Relaxed structures: I4/mmm Th2N2Te(101) on Fd-3m Ge(111)

2 cells of Th2N2Te(101) on 4 of Ge(111), with [010] along [10-1]; the film is strained by +1.1% and −2.3% in the plane and +0.9% along its normal. The learned potential PET-MAD placed the film on the substrate, for up to three pairs of terminations. DFT then relaxed up to 6 Å on each side of the interface, with the rest of the substrate held and the rest of the film rigid, and the same atoms of each slab alone.

The interface (56 Ge, 4 H, 20 N, 10 Te and 20 Th atoms), relaxed in r2SCAN+rVV10:
110
Lattice="4.0008 0 0 0 13.8592 0 0 0 56" pbc="T T F"
H 2.011 1.156 6.818
H 0.011 4.621 6.818
H 2.011 8.085 6.818
H 0.011 11.55 6.818
Ge 2.009 1.157 8.36
Ge 0.009 4.622 8.36
Ge 2.009 8.086 8.36
Ge 0.009 11.551 8.36
Ge 0.008 2.312 9.139
Ge 2.008 5.776 9.139
Ge 0.008 9.241 9.139
Ge 2.008 12.706 9.139
Ge 0.007 2.311 11.584
Ge 2.008 5.775 11.584
Ge 0.007 9.24 11.584
Ge 2.008 12.705 11.584
Ge 0.007 0 12.406
Ge 2.007 3.465 12.406
Ge 0.007 6.93 12.406
Ge 2.007 10.395 12.406
Ge 0 0 14.855
Ge 2 3.465 14.855
Ge 0 6.93 14.855
Ge 2 10.394 14.855
Ge 2 1.155 15.672
Ge 0 4.62 15.672
Ge 2 8.085 15.672
Ge 0 11.549 15.672
Ge 2 1.155 18.122
Ge 0 4.62 18.122
Ge 2 8.085 18.122
Ge 0 11.549 18.122
Ge 0 2.31 18.938
Ge 2 5.775 18.938
Ge 0 9.239 18.938
Ge 2 12.704 18.938
Ge 0 2.31 21.388
Ge 2 5.775 21.388
Ge 0 9.239 21.388
Ge 2 12.704 21.388
Ge 0 0 22.205
Ge 2 3.465 22.205
Ge 0 6.93 22.205
Ge 2 10.394 22.205
Ge 1.999 3.467 24.634
Ge 3.999 13.843 24.65
Ge 3.999 6.983 24.704
Ge 1.999 10.375 24.68
Ge 1.999 1.159 25.405
Ge 3.999 4.642 25.39
Ge 3.999 11.541 25.476
Ge 1.998 8.107 25.634
Ge 1.997 1.192 27.838
Ge 3.996 4.587 27.81
Ge 3.997 11.529 27.95
Ge 1.995 7.98 28.167
Ge 3.997 2.263 28.659
Ge 1.997 12.806 28.686
Ge 1.996 5.622 28.841
Ge 3.995 9.227 28.993
N 3.994 9.684 30.865
Th 3.993 4.048 31.14
Th 1.993 10.878 31.055
N 1.993 2.987 31.34
Te 3.993 13.188 32.337
Te 1.992 6.445 32.49
N 1.993 10.088 33.161
N 3.993 3.223 33.279
Th 1.993 2.099 33.444
Th 3.993 8.941 33.554
Th 3.993 4.847 34.926
Th 1.992 11.792 34.901
N 3.993 10.588 35.193
N 1.992 3.689 35.252
Te 3.997 0.547 36.201
Te 1.996 7.477 36.201
N 3.994 4.343 37.183
N 1.993 11.272 37.183
Th 1.99 3.233 37.546
Th 3.99 10.163 37.546
Th 3.996 6.016 38.814
Th 1.996 12.945 38.814
N 1.992 4.913 39.173
N 3.992 11.843 39.173
Te 3.997 1.784 40.146
Te 1.996 8.714 40.146
N 3.994 5.579 41.128
N 1.993 12.509 41.128
Th 1.99 4.47 41.492
Th 3.99 11.399 41.492
Th 1.996 0.323 42.76
Th 3.996 7.253 42.76
N 1.992 6.15 43.119
N 3.992 13.079 43.119
Te 3.997 3.021 44.092
Te 1.996 9.951 44.092
N 3.995 6.776 45.065
N 1.995 13.706 45.065
Th 1.988 5.595 45.339
Th 3.989 12.525 45.339
Th 1.995 1.466 46.808
Th 3.995 8.395 46.808
N 3.995 0.312 47.051
N 1.994 7.241 47.051
Te 0.005 4.059 47.997
Te 2.005 10.988 47.997
N 1.993 0.595 49.027
N 3.993 7.525 49.027
Th 1.994 6.529 49.104
Th 3.994 13.459 49.104

The strained slab of I4/mmm Th2N2Te(101) alone (20 N, 10 Te and 20 Th atoms), relaxed in r2SCAN+rVV10:
50
Lattice="4.0008 0 0 0 13.8592 0 0 0 32" pbc="T T F"
Th 3.989 3.945 7.018
Th 1.988 10.874 7.018
N 1.988 2.936 7.123
N 3.989 9.866 7.123
Te 1.988 6.37 8.182
Te 3.989 13.3 8.182
N 3.989 3.228 9.092
N 1.988 10.158 9.092
Th 1.988 2.083 9.338
Th 3.989 9.013 9.338
Th 3.988 4.89 10.777
Th 1.988 11.819 10.777
N 1.988 3.711 11.074
N 3.989 10.64 11.074
Te 3.992 0.563 12.05
Te 1.992 7.493 12.05
N 3.989 4.359 13.031
N 1.989 11.288 13.031
Th 1.986 3.249 13.395
Th 3.986 10.179 13.395
Th 3.992 6.032 14.663
Th 1.992 12.961 14.663
N 1.987 4.929 15.022
N 3.988 11.859 15.022
Te 3.992 1.8 15.995
Te 1.992 8.73 15.995
N 3.989 5.595 16.977
N 1.989 12.525 16.977
Th 1.986 4.486 17.34
Th 3.986 11.415 17.34
Th 1.992 0.339 18.608
Th 3.992 7.269 18.608
N 1.987 6.166 18.968
N 3.988 13.095 18.968
Te 3.992 3.037 19.941
Te 1.992 9.967 19.941
N 3.991 6.792 20.914
N 1.99 13.722 20.914
Th 1.984 5.611 21.188
Th 3.985 12.541 21.188
Th 1.99 1.482 22.657
Th 3.991 8.411 22.657
N 3.99 0.328 22.9
N 1.99 7.257 22.9
Te 0 4.075 23.846
Te 2.001 11.004 23.846
N 1.988 0.611 24.875
N 3.989 7.541 24.875
Th 1.989 6.545 24.953
Th 3.99 13.475 24.953
